Relaxed structures from a DFT study of S substituting for Si at the coincidence interface of tetragonal MoSi2(110) with two sheets of graphene

They can include metastable forms and reference structures, such as a clean host or a free molecule. Learned potentials proposed many of the starting structures, and made any amorphous part.

A periodic cell (Mo27SSi53), relaxed in r2SCAN+rVV10:
81
Lattice="9.5909 0 0 0 9.5909 0 4.7955 4.7955 11.7096" pbc="T T T"
Mo 3.194 0.001 0.006
Mo 9.59 3.197 0.006
Mo 9.589 6.397 0.006
Mo 6.394 9.592 0.006
Mo 9.589 9.593 0.031
Si 1.642 1.645 1.264
Si 4.794 1.605 1.284
Si 7.946 1.645 1.264
Si 1.602 4.797 1.284
Si 4.794 4.797 1.285
Si 7.986 4.797 1.284
Si 1.642 7.949 1.264
Si 7.946 7.949 1.264
Si 4.794 7.989 1.284
Si 3.198 3.201 2.622
Si 6.389 3.202 2.622
Si 9.589 3.22 2.614
Si 3.198 6.393 2.622
Si 6.389 6.393 2.622
Si 9.589 6.374 2.614
Si 3.217 9.592 2.614
Si 6.371 9.592 2.614
S 9.589 9.593 2.665
Mo 4.794 1.601 3.906
Mo 1.599 4.797 3.906
Mo 4.794 4.797 3.905
Mo 7.989 4.797 3.906
Mo 4.794 7.992 3.906
Mo 8.014 8.017 3.884
Mo 11.164 8.017 3.884
Mo 8.014 11.167 3.884
Mo 11.164 11.167 3.884
Si 3.197 3.2 5.194
Si 6.391 3.2 5.195
Si 9.59 3.2 5.192
Si 3.197 6.394 5.194
Si 6.391 6.394 5.194
Si 9.59 6.394 5.192
Si 3.197 9.592 5.192
Si 6.391 9.592 5.192
Si 9.589 9.593 5.282
Si 4.794 4.797 6.524
Si 7.989 4.797 6.522
Si 11.189 4.797 6.522
Si 4.794 7.992 6.522
Si 7.984 7.987 6.525
Si 11.194 7.988 6.525
Si 4.794 11.193 6.522
Si 7.984 11.198 6.525
Si 11.194 11.197 6.525
Mo 6.391 3.2 7.808
Mo 9.589 3.2 7.805
Mo 12.788 3.2 7.809
Mo 6.391 6.394 7.809
Mo 9.589 6.394 7.804
Mo 12.787 6.394 7.809
Mo 3.197 9.592 7.804
Mo 6.391 9.592 7.805
Mo 9.589 9.592 7.817
Si 4.794 4.797 9.108
Si 7.991 4.797 9.093
Si 11.188 4.797 9.093
Si 4.794 7.994 9.093
Si 7.989 7.992 9.094
Si 11.19 7.992 9.094
Si 4.794 11.191 9.093
Si 7.989 11.193 9.094
Si 11.19 11.193 9.094
Si 6.386 6.389 10.424
Si 9.589 6.397 10.419
Si 12.793 6.389 10.424
Si 6.394 9.592 10.419
Si 9.589 9.592 10.418
Si 12.784 9.592 10.419
Si 6.386 12.796 10.424
Si 9.589 12.787 10.419
Si 12.793 12.796 10.424
Mo 7.994 7.997 11.707
Mo 11.184 7.997 11.707
Mo 7.994 11.187 11.707
Mo 11.184 11.187 11.707

A periodic cell (C52Mo24SSi47), relaxed in r2SCAN+rVV10 with the first 38 atoms held:
124
Lattice="9.0194 0 0 4.4882 7.8234 0 0.1431 -0.2157 21.3268" pbc="T T T"
C 0.229 -0.022 15.705
C 7.858 0.377 15.692
C 2.656 0.578 15.69
C 1.267 0.98 15.689
C 5.082 1.182 15.696
C 3.694 1.58 15.695
C 7.508 1.781 15.691
C 6.119 2.185 15.692
C 9.935 2.381 15.688
C 8.547 2.784 15.687
C 3.344 2.985 15.715
C 10.973 3.387 15.701
C 5.771 3.59 15.687
C 4.384 3.991 15.701
C 8.198 4.189 15.678
C 6.811 4.592 15.677
C 10.623 4.79 15.678
C 9.237 5.19 15.684
C 4.03 5.392 15.701
C 11.661 5.792 15.689
C 6.461 5.994 15.694
C 5.07 6.396 15.718
C 8.884 6.595 15.711
C 7.495 6.999 15.694
C 11.312 7.197 15.695
C 9.923 7.601 15.713
Si 2.821 0.325 19.046
Si 11.767 5.507 19.044
Si 7.336 0.313 19.058
Si 5.017 1.593 19.059
Si 9.534 1.587 19.059
Mo 2.789 2.919 19.106
Mo 7.305 2.905 19.115
Si 5.071 4.234 19.056
Si 9.578 4.234 19.067
Si 7.263 5.503 19.064
Mo 5.035 6.819 19.105
Mo 9.533 6.828 19.109
Si 2.661 0.521 2.231
Si 7.171 0.52 2.229
Si 4.899 1.818 2.232
Si 9.41 1.817 2.232
Mo 2.648 3.125 2.234
Mo 7.157 3.124 2.23
Si 4.905 4.432 2.235
Si 9.416 4.433 2.232
Si 7.144 5.729 2.229
Si 11.654 5.728 2.233
Mo 4.892 7.036 2.23
Mo 9.401 7.037 2.233
Mo 3.776 1.176 4.492
Mo 8.292 1.168 4.485
Si 1.531 2.476 4.496
Si 6.038 2.475 4.487
Si 3.762 3.768 4.501
Si 8.28 3.773 4.488
Mo 6.025 5.079 4.485
Mo 10.541 5.07 4.494
Si 3.773 6.386 4.488
Si 8.281 6.385 4.49
Si 6.014 7.684 4.487
Si 10.52 7.682 4.489
Mo 7.164 3.12 6.712
Si 4.927 4.443 6.739
Mo 4.892 7.041 6.714
Mo 9.396 7.027 6.716
Si 2.671 0.517 6.773
Si 7.171 0.517 6.762
Si 4.911 1.802 6.772
Si 9.402 1.81 6.759
Mo 2.676 3.137 6.809
Si 9.419 4.436 6.776
Si 7.137 5.721 6.776
Si 11.651 5.739 6.779
Mo 3.787 1.149 8.914
Mo 8.284 1.17 8.908
Mo 5.985 5.061 8.912
Mo 10.531 5.076 8.923
Si 6.116 2.438 9.005
Si 10.446 2.425 8.989
Si 8.227 3.778 8.99
Si 8.276 6.377 8.987
Si 12.794 6.479 9.029
Si 5.994 7.643 8.98
Si 10.482 7.653 8.979
S 3.638 3.681 9.182
C 3.993 0.187 12.348
C 2.603 0.591 12.349
C 8.847 1.391 12.344
C 9.532 3.797 12.348
C 10.573 4.801 12.331
C 5.368 5.001 12.329
C 3.978 5.404 12.346
C 6.407 6.006 12.334
C 10.22 6.207 12.344
C 6.054 7.411 12.348
C 0.178 -0.014 12.352
C 6.419 0.788 12.361
C 5.031 1.191 12.356
C 7.456 1.792 12.353
C 2.254 1.996 12.358
C 9.885 2.395 12.354
C 4.681 2.595 12.364
C 3.294 2.998 12.369
C 7.107 3.196 12.367
C 5.721 3.596 12.353
C 8.145 4.197 12.357
C 2.943 4.4 12.354
C 7.796 5.604 12.35
C 8.831 6.606 12.355
C 12.647 6.807 12.354
C 11.258 7.21 12.36
Mo 3.921 0.956 21.314
Mo 8.433 0.953 21.315
Si 1.681 2.268 21.277
Si 6.19 2.266 21.277
Si 3.9 3.554 21.275
Si 8.41 3.552 21.279
Mo 6.166 4.866 21.316
Mo 10.677 4.867 21.315
Si 3.923 6.178 21.274
Si 8.432 6.181 21.277
Si 6.144 7.465 21.274
Si 10.653 7.465 21.276

A periodic cell (C52Mo24SSi47), relaxed in r2SCAN+rVV10 with the first 38 atoms held:
124
Lattice="9.0194 0 0 4.4882 7.8234 0 0.1431 -0.2157 21.3268" pbc="T T T"
C 0.229 -0.022 15.705
C 7.858 0.377 15.692
C 2.656 0.578 15.69
C 1.267 0.98 15.689
C 5.082 1.182 15.696
C 3.694 1.58 15.695
C 7.508 1.781 15.691
C 6.119 2.185 15.692
C 9.935 2.381 15.688
C 8.547 2.784 15.687
C 3.344 2.985 15.715
C 10.973 3.387 15.701
C 5.771 3.59 15.687
C 4.384 3.991 15.701
C 8.198 4.189 15.678
C 6.811 4.592 15.677
C 10.623 4.79 15.678
C 9.237 5.19 15.684
C 4.03 5.392 15.701
C 11.661 5.792 15.689
C 6.461 5.994 15.694
C 5.07 6.396 15.718
C 8.884 6.595 15.711
C 7.495 6.999 15.694
C 11.312 7.197 15.695
C 9.923 7.601 15.713
Si 2.821 0.325 19.046
Si 11.767 5.507 19.044
Si 7.336 0.313 19.058
Si 5.017 1.593 19.059
Si 9.534 1.587 19.059
Mo 2.789 2.919 19.106
Mo 7.305 2.905 19.115
Si 5.071 4.234 19.056
Si 9.578 4.234 19.067
Si 7.263 5.503 19.064
Mo 5.035 6.819 19.105
Mo 9.533 6.828 19.109
Si 2.655 0.524 2.23
Si 7.164 0.524 2.235
Si 4.893 1.82 2.232
Si 9.403 1.82 2.229
Mo 2.641 3.128 2.233
Mo 7.151 3.128 2.23
Si 4.899 4.436 2.23
Si 9.409 4.437 2.232
Si 7.138 5.733 2.233
Si 11.647 5.733 2.233
Mo 4.885 7.039 2.23
Mo 9.395 7.04 2.233
Mo 3.778 1.163 4.492
Mo 8.281 1.172 4.485
Si 1.518 2.479 4.489
Si 6.03 2.479 4.488
Si 3.757 3.776 4.488
Si 8.271 3.778 4.489
Mo 6.017 5.085 4.486
Mo 10.521 5.094 4.493
Si 3.763 6.393 4.488
Si 8.275 6.393 4.495
Si 6.004 7.69 4.487
Si 10.507 7.685 4.503
Si 7.184 0.537 6.745
Mo 2.629 3.124 6.713
Mo 7.148 3.136 6.714
Mo 4.887 7.037 6.714
Si 2.654 0.53 6.77
Si 4.886 1.834 6.773
Si 9.393 1.818 6.775
Si 4.892 4.435 6.761
Si 9.413 4.435 6.776
Si 7.124 5.727 6.76
Si 11.655 5.722 6.779
Mo 9.419 7.053 6.81
Mo 3.762 1.168 8.909
Mo 8.254 1.165 8.917
Mo 5.998 5.078 8.908
Mo 10.527 5.073 8.923
Si 10.532 2.476 8.988
Si 6.038 2.562 9.011
Si 3.712 3.743 8.973
Si 8.245 3.744 8.992
Si 8.173 6.322 8.991
Si 3.837 6.359 9.03
Si 5.957 7.689 8.98
S 10.357 7.604 9.184
C 8.943 1.324 12.332
C 7.551 1.726 12.343
C 9.982 2.329 12.343
C 9.629 3.731 12.338
C 3.04 4.333 12.348
C 10.668 4.735 12.325
C 5.464 4.934 12.339
C 6.503 5.94 12.339
C 10.316 6.141 12.342
C 0.274 -0.081 12.35
C 4.089 0.121 12.352
C 2.699 0.523 12.35
C 6.515 0.721 12.356
C 5.127 1.124 12.36
C 2.351 1.929 12.354
C 4.778 2.528 12.37
C 3.391 2.931 12.364
C 7.203 3.13 12.365
C 5.816 3.529 12.363
C 8.24 4.131 12.354
C 4.075 5.337 12.353
C 7.891 5.537 12.351
C 8.927 6.54 12.351
C 12.743 6.739 12.352
C 11.353 7.143 12.356
C 6.149 7.344 12.35
Mo 3.918 0.959 21.314
Mo 8.429 0.954 21.315
Si 1.677 2.27 21.275
Si 6.187 2.268 21.277
Si 3.897 3.556 21.276
Si 8.406 3.555 21.279
Mo 6.163 4.868 21.316
Mo 10.674 4.869 21.316
Si 3.92 6.181 21.274
Si 8.43 6.183 21.279
Si 6.141 7.466 21.274
Si 10.649 7.467 21.276

A periodic cell (C52Mo24SSi47), relaxed in r2SCAN+rVV10 with the first 38 atoms held:
124
Lattice="9.0194 0 0 4.4882 7.8234 0 0.1431 -0.2157 21.3268" pbc="T T T"
C 0.229 -0.022 15.705
C 7.858 0.377 15.692
C 2.656 0.578 15.69
C 1.267 0.98 15.689
C 5.082 1.182 15.696
C 3.694 1.58 15.695
C 7.508 1.781 15.691
C 6.119 2.185 15.692
C 9.935 2.381 15.688
C 8.547 2.784 15.687
C 3.344 2.985 15.715
C 10.973 3.387 15.701
C 5.771 3.59 15.687
C 4.384 3.991 15.701
C 8.198 4.189 15.678
C 6.811 4.592 15.677
C 10.623 4.79 15.678
C 9.237 5.19 15.684
C 4.03 5.392 15.701
C 11.661 5.792 15.689
C 6.461 5.994 15.694
C 5.07 6.396 15.718
C 8.884 6.595 15.711
C 7.495 6.999 15.694
C 11.312 7.197 15.695
C 9.923 7.601 15.713
Si 2.821 0.325 19.046
Si 11.767 5.507 19.044
Si 7.336 0.313 19.058
Si 5.017 1.593 19.059
Si 9.534 1.587 19.059
Mo 2.789 2.919 19.106
Mo 7.305 2.905 19.115
Si 5.071 4.234 19.056
Si 9.578 4.234 19.067
Si 7.263 5.503 19.064
Mo 5.035 6.819 19.105
Mo 9.533 6.828 19.109
Si 2.659 0.523 2.234
Si 7.17 0.523 2.231
Si 4.898 1.82 2.228
Si 9.408 1.819 2.232
Mo 2.646 3.128 2.23
Mo 7.156 3.127 2.233
Si 4.904 4.435 2.231
Si 9.414 4.435 2.229
Si 7.141 5.732 2.233
Si 11.653 5.732 2.232
Mo 4.89 7.039 2.234
Mo 9.4 7.039 2.229
Mo 3.779 1.171 4.485
Mo 8.294 1.163 4.493
Si 1.527 2.478 4.487
Si 6.035 2.477 4.491
Si 3.768 3.776 4.487
Si 8.273 3.774 4.489
Mo 6.019 5.091 4.492
Mo 10.534 5.084 4.484
Si 3.774 6.392 4.497
Si 8.28 6.391 4.487
Si 6.004 7.684 4.501
Si 10.521 7.689 4.487
Si 2.682 0.536 6.742
Mo 2.647 3.132 6.712
Mo 7.147 3.121 6.718
Mo 9.405 7.037 6.712
Si 7.175 0.529 6.774
Si 4.892 1.815 6.779
Si 9.404 1.83 6.775
Si 4.912 4.434 6.774
Si 9.41 4.433 6.758
Si 7.149 5.721 6.776
Si 11.643 5.726 6.755
Mo 4.915 7.051 6.806
Mo 3.748 1.154 8.92
Mo 8.289 1.171 8.921
Mo 6.022 5.075 8.923
Mo 10.521 5.081 8.898
Si 6.033 2.473 9.002
Si 10.552 2.567 9.01
Si 3.747 3.733 8.983
Si 8.23 3.747 8.974
Si 12.691 6.325 8.983
Si 8.357 6.353 9.009
Si 10.476 7.695 8.976
S 5.874 7.606 9.201
C 4.052 0.252 12.339
C 7.866 0.453 12.336
C 8.906 1.459 12.337
C 3.7 1.659 12.334
C 4.739 2.662 12.348
C 6.817 4.667 12.343
C 5.424 5.069 12.333
C 6.477 0.856 12.352
C 1.274 1.056 12.356
C 2.309 2.059 12.355
C 6.127 2.261 12.356
C 8.552 2.864 12.363
C 7.166 3.263 12.365
C 10.978 3.463 12.373
C 9.591 3.865 12.371
C 4.386 4.064 12.351
C 2.998 4.464 12.367
C 9.241 5.27 12.365
C 7.853 5.672 12.355
C 11.669 5.869 12.363
C 10.281 6.272 12.362
C 5.075 6.473 12.355
C 12.707 6.872 12.352
C 7.501 7.074 12.353
C 6.113 7.476 12.358
C 9.93 7.677 12.356
Mo 3.92 0.958 21.313
Mo 8.433 0.954 21.316
Si 1.679 2.269 21.276
Si 6.189 2.268 21.276
Si 3.899 3.556 21.275
Si 8.409 3.554 21.279
Mo 6.166 4.867 21.317
Mo 10.677 4.868 21.314
Si 3.923 6.18 21.275
Si 8.431 6.182 21.278
Si 6.144 7.466 21.274
Si 10.652 7.466 21.276

A periodic cell (C52Mo24SSi47), relaxed in r2SCAN+rVV10 with the first 38 atoms held:
124
Lattice="9.0194 0 0 4.4882 7.8234 0 0.1431 -0.2157 21.3268" pbc="T T T"
C 0.229 -0.022 15.705
C 7.858 0.377 15.692
C 2.656 0.578 15.69
C 1.267 0.98 15.689
C 5.082 1.182 15.696
C 3.694 1.58 15.695
C 7.508 1.781 15.691
C 6.119 2.185 15.692
C 9.935 2.381 15.688
C 8.547 2.784 15.687
C 3.344 2.985 15.715
C 10.973 3.387 15.701
C 5.771 3.59 15.687
C 4.384 3.991 15.701
C 8.198 4.189 15.678
C 6.811 4.592 15.677
C 10.623 4.79 15.678
C 9.237 5.19 15.684
C 4.03 5.392 15.701
C 11.661 5.792 15.689
C 6.461 5.994 15.694
C 5.07 6.396 15.718
C 8.884 6.595 15.711
C 7.495 6.999 15.694
C 11.312 7.197 15.695
C 9.923 7.601 15.713
Si 2.821 0.325 19.046
Si 11.767 5.507 19.044
Si 7.336 0.313 19.058
Si 5.017 1.593 19.059
Si 9.534 1.587 19.059
Mo 2.789 2.919 19.106
Mo 7.305 2.905 19.115
Si 5.071 4.234 19.056
Si 9.578 4.234 19.067
Si 7.263 5.503 19.064
Mo 5.035 6.819 19.105
Mo 9.533 6.828 19.109
Si 2.661 0.526 2.232
Si 7.171 0.524 2.228
Si 4.899 1.822 2.23
Si 9.41 1.821 2.234
Mo 2.648 3.129 2.233
Mo 7.158 3.129 2.229
Si 4.905 4.436 2.232
Si 9.416 4.436 2.233
Si 7.144 5.733 2.23
Si 11.654 5.732 2.231
Mo 4.893 7.04 2.229
Mo 9.402 7.041 2.232
Mo 3.776 1.183 4.492
Mo 8.292 1.175 4.485
Si 1.535 2.484 4.502
Si 6.038 2.48 4.487
Si 3.767 3.776 4.494
Si 8.28 3.777 4.488
Mo 6.025 5.084 4.485
Mo 10.541 5.075 4.492
Si 3.771 6.392 4.487
Si 8.286 6.393 4.488
Si 6.012 7.691 4.487
Si 10.524 7.69 4.489
Si 9.389 1.811 6.745
Mo 7.154 3.135 6.714
Mo 4.893 7.036 6.712
Mo 9.414 7.045 6.712
Si 2.669 0.513 6.774
Si 7.182 0.531 6.774
Si 4.902 1.815 6.77
Mo 2.625 3.116 6.809
Si 4.917 4.445 6.755
Si 9.406 4.447 6.779
Si 7.149 5.736 6.761
Si 11.648 5.736 6.774
Mo 3.806 1.166 8.912
Mo 8.324 1.194 8.919
Mo 6.029 5.101 8.908
Mo 10.536 5.094 8.919
Si 6.088 2.483 8.979
Si 3.869 3.845 8.978
Si 8.195 3.816 9.036
Si 8.333 6.42 8.97
Si 12.811 6.435 8.99
Si 6.001 7.613 9.009
Si 10.536 7.694 8.984
S 1.71 2.578 9.195
C 3.863 0.004 12.346
C 6.292 0.605 12.346
C 4.903 1.008 12.345
C 8.72 1.209 12.324
C 7.328 1.611 12.337
C 9.759 2.214 12.341
C 9.405 3.615 12.338
C 2.816 4.218 12.343
C 10.445 4.619 12.325
C 5.24 4.818 12.339
C 7.668 5.42 12.348
C 6.279 5.824 12.339
C 10.093 6.025 12.334
C 8.703 6.424 12.347
C 11.131 7.027 12.347
C 4.539 7.627 12.35
C 2.474 0.408 12.355
C 2.126 1.813 12.358
C 4.553 2.413 12.357
C 3.166 2.814 12.358
C 6.979 3.013 12.361
C 5.593 3.414 12.358
C 8.018 4.016 12.352
C 3.852 5.221 12.351
C 12.521 6.624 12.351
C 5.926 7.228 12.356
Mo 3.921 0.959 21.314
Mo 8.434 0.955 21.314
Si 1.68 2.27 21.275
Si 6.19 2.269 21.277
Si 3.9 3.556 21.276
Si 8.41 3.555 21.279
Mo 6.167 4.868 21.316
Mo 10.677 4.869 21.315
Si 3.924 6.181 21.274
Si 8.433 6.183 21.277
Si 6.144 7.467 21.274
Si 10.653 7.467 21.274

A periodic cell (C52Mo24SSi47), relaxed in r2SCAN+rVV10 with the first 38 atoms held:
124
Lattice="9.0194 0 0 4.4882 7.8234 0 0.1431 -0.2157 21.3268" pbc="T T T"
C 0.229 -0.022 15.705
C 7.858 0.377 15.692
C 2.656 0.578 15.69
C 1.267 0.98 15.689
C 5.082 1.182 15.696
C 3.694 1.58 15.695
C 7.508 1.781 15.691
C 6.119 2.185 15.692
C 9.935 2.381 15.688
C 8.547 2.784 15.687
C 3.344 2.985 15.715
C 10.973 3.387 15.701
C 5.771 3.59 15.687
C 4.384 3.991 15.701
C 8.198 4.189 15.678
C 6.811 4.592 15.677
C 10.623 4.79 15.678
C 9.237 5.19 15.684
C 4.03 5.392 15.701
C 11.661 5.792 15.689
C 6.461 5.994 15.694
C 5.07 6.396 15.718
C 8.884 6.595 15.711
C 7.495 6.999 15.694
C 11.312 7.197 15.695
C 9.923 7.601 15.713
Si 2.821 0.325 19.046
Si 11.767 5.507 19.044
Si 7.336 0.313 19.058
Si 5.017 1.593 19.059
Si 9.534 1.587 19.059
Mo 2.789 2.919 19.106
Mo 7.305 2.905 19.115
Si 5.071 4.234 19.056
Si 9.578 4.234 19.067
Si 7.263 5.503 19.064
Mo 5.035 6.819 19.105
Mo 9.533 6.828 19.109
Si 2.661 0.521 2.228
Si 7.171 0.521 2.232
Si 4.9 1.818 2.234
Si 9.409 1.817 2.231
Mo 2.648 3.125 2.23
Mo 7.158 3.124 2.234
Si 4.906 4.432 2.233
Si 9.415 4.432 2.233
Si 7.144 5.728 2.232
Si 11.654 5.729 2.23
Mo 4.892 7.036 2.234
Mo 9.401 7.037 2.229
Mo 3.782 1.167 4.484
Mo 8.286 1.177 4.493
Si 1.528 2.474 4.487
Si 6.045 2.478 4.503
Si 3.769 3.771 4.487
Si 8.277 3.771 4.497
Mo 6.031 5.069 4.494
Mo 10.535 5.078 4.485
Si 3.775 6.387 4.489
Si 8.281 6.385 4.488
Si 6.014 7.684 4.489
Si 10.522 7.684 4.487
Si 4.881 1.801 6.739
Mo 2.644 3.125 6.712
Mo 4.902 7.039 6.715
Mo 9.405 7.025 6.713
Si 2.672 0.521 6.772
Si 7.179 0.504 6.774
Si 9.411 1.809 6.773
Mo 7.133 3.107 6.814
Si 4.897 4.441 6.777
Si 9.426 4.435 6.765
Si 7.138 5.726 6.776
Si 11.659 5.727 6.763
Mo 3.82 1.174 8.906
Mo 8.306 1.171 8.916
Mo 6.019 5.09 8.922
Mo 10.55 5.081 8.911
Si 1.582 2.471 8.983
Si 3.695 3.803 9.014
Si 8.38 3.829 9.007
Si 3.817 6.418 8.985
Si 8.305 6.416 8.98
Si 10.524 7.596 9.013
Si 6.025 7.686 8.984
S 6.184 2.547 9.177
C 0.176 -0.018 12.345
C 3.991 0.184 12.344
C 2.602 0.587 12.348
C 6.418 0.785 12.35
C 5.03 1.188 12.347
C 8.845 1.387 12.332
C 7.454 1.789 12.346
C 9.885 2.392 12.347
C 9.532 3.794 12.345
C 8.144 4.194 12.348
C 10.571 4.797 12.335
C 5.367 4.997 12.332
C 7.795 5.6 12.346
C 6.406 6.003 12.332
C 10.219 6.203 12.343
C 6.053 7.407 12.345
C 2.253 1.992 12.357
C 4.68 2.592 12.36
C 3.293 2.994 12.366
C 7.105 3.192 12.36
C 5.719 3.592 12.356
C 2.942 4.397 12.354
C 3.977 5.4 12.351
C 8.83 6.602 12.351
C 12.646 6.803 12.352
C 11.257 7.205 12.354
Mo 3.921 0.957 21.313
Mo 8.433 0.952 21.316
Si 1.68 2.268 21.276
Si 6.19 2.266 21.277
Si 3.9 3.554 21.276
Si 8.409 3.552 21.28
Mo 6.166 4.866 21.317
Mo 10.677 4.866 21.314
Si 3.924 6.179 21.274
Si 8.432 6.18 21.278
Si 6.144 7.464 21.273
Si 10.653 7.465 21.276

A periodic cell (C52Mo24SSi47), relaxed in r2SCAN+rVV10 with the first 38 atoms held:
124
Lattice="9.0194 0 0 4.4882 7.8234 0 0.1431 -0.2157 21.3268" pbc="T T T"
C 0.229 -0.022 15.705
C 7.858 0.377 15.692
C 2.656 0.578 15.69
C 1.267 0.98 15.689
C 5.082 1.182 15.696
C 3.694 1.58 15.695
C 7.508 1.781 15.691
C 6.119 2.185 15.692
C 9.935 2.381 15.688
C 8.547 2.784 15.687
C 3.344 2.985 15.715
C 10.973 3.387 15.701
C 5.771 3.59 15.687
C 4.384 3.991 15.701
C 8.198 4.189 15.678
C 6.811 4.592 15.677
C 10.623 4.79 15.678
C 9.237 5.19 15.684
C 4.03 5.392 15.701
C 11.661 5.792 15.689
C 6.461 5.994 15.694
C 5.07 6.396 15.718
C 8.884 6.595 15.711
C 7.495 6.999 15.694
C 11.312 7.197 15.695
C 9.923 7.601 15.713
Si 2.821 0.325 19.046
Si 11.767 5.507 19.044
Si 7.336 0.313 19.058
Si 5.017 1.593 19.059
Si 9.534 1.587 19.059
Mo 2.789 2.919 19.106
Mo 7.305 2.905 19.115
Si 5.071 4.234 19.056
Si 9.578 4.234 19.067
Si 7.263 5.503 19.064
Mo 5.035 6.819 19.105
Mo 9.533 6.828 19.109
Si 2.66 0.523 2.229
Si 7.171 0.523 2.231
Si 4.899 1.82 2.232
Si 9.408 1.819 2.233
Mo 2.647 3.127 2.23
Mo 7.157 3.126 2.234
Si 4.905 4.434 2.232
Si 9.414 4.434 2.235
Si 7.143 5.73 2.233
Si 11.653 5.731 2.228
Mo 4.891 7.038 2.233
Mo 9.4 7.039 2.229
Mo 3.782 1.171 4.485
Mo 8.285 1.18 4.493
Si 1.527 2.478 4.488
Si 6.04 2.479 4.497
Si 3.769 3.776 4.487
Si 8.271 3.771 4.502
Mo 6.03 5.073 4.494
Mo 10.534 5.081 4.485
Si 3.771 6.389 4.49
Si 8.282 6.388 4.488
Si 6.008 7.685 4.489
Si 10.523 7.687 4.487
Mo 2.654 3.122 6.713
Si 9.438 4.446 6.743
Mo 4.883 7.033 6.717
Mo 9.403 7.042 6.712
Si 2.659 0.519 6.759
Si 7.18 0.521 6.774
Si 4.892 1.812 6.756
Si 9.418 1.81 6.778
Mo 7.182 3.141 6.81
Si 4.908 4.441 6.775
Si 7.138 5.741 6.778
Si 11.647 5.725 6.778
Mo 3.778 1.155 8.901
Mo 8.293 1.17 8.923
Mo 6.007 5.089 8.925
Mo 10.504 5.06 8.919
Si 1.614 2.44 9.019
Si 5.941 2.412 8.985
Si 3.723 3.775 8.979
Si 12.782 6.387 8.997
Si 8.293 6.468 9.008
Si 10.507 7.643 8.982
Si 5.965 7.66 8.975
S 8.124 3.694 9.203
C 8.827 1.276 12.329
C 7.435 1.678 12.341
C 9.866 2.281 12.342
C 9.512 3.684 12.341
C 2.923 4.285 12.349
C 10.552 4.687 12.328
C 5.348 4.886 12.329
C 3.959 5.29 12.349
C 7.776 5.489 12.348
C 6.388 5.892 12.331
C 10.2 6.093 12.345
C 6.034 7.296 12.35
C 4.646 7.695 12.348
C 3.972 0.072 12.361
C 2.583 0.476 12.357
C 6.398 0.673 12.359
C 5.01 1.076 12.365
C 2.234 1.881 12.362
C 4.661 2.48 12.37
C 3.274 2.883 12.37
C 7.087 3.082 12.359
C 5.7 3.481 12.354
C 8.125 4.083 12.352
C 8.811 6.492 12.359
C 12.627 6.692 12.352
C 11.238 7.095 12.358
Mo 3.921 0.958 21.313
Mo 8.433 0.953 21.316
Si 1.68 2.269 21.276
Si 6.19 2.268 21.278
Si 3.9 3.555 21.276
Si 8.409 3.554 21.279
Mo 6.166 4.867 21.317
Mo 10.676 4.867 21.315
Si 3.923 6.18 21.273
Si 8.432 6.181 21.278
Si 6.144 7.465 21.274
Si 10.652 7.466 21.276
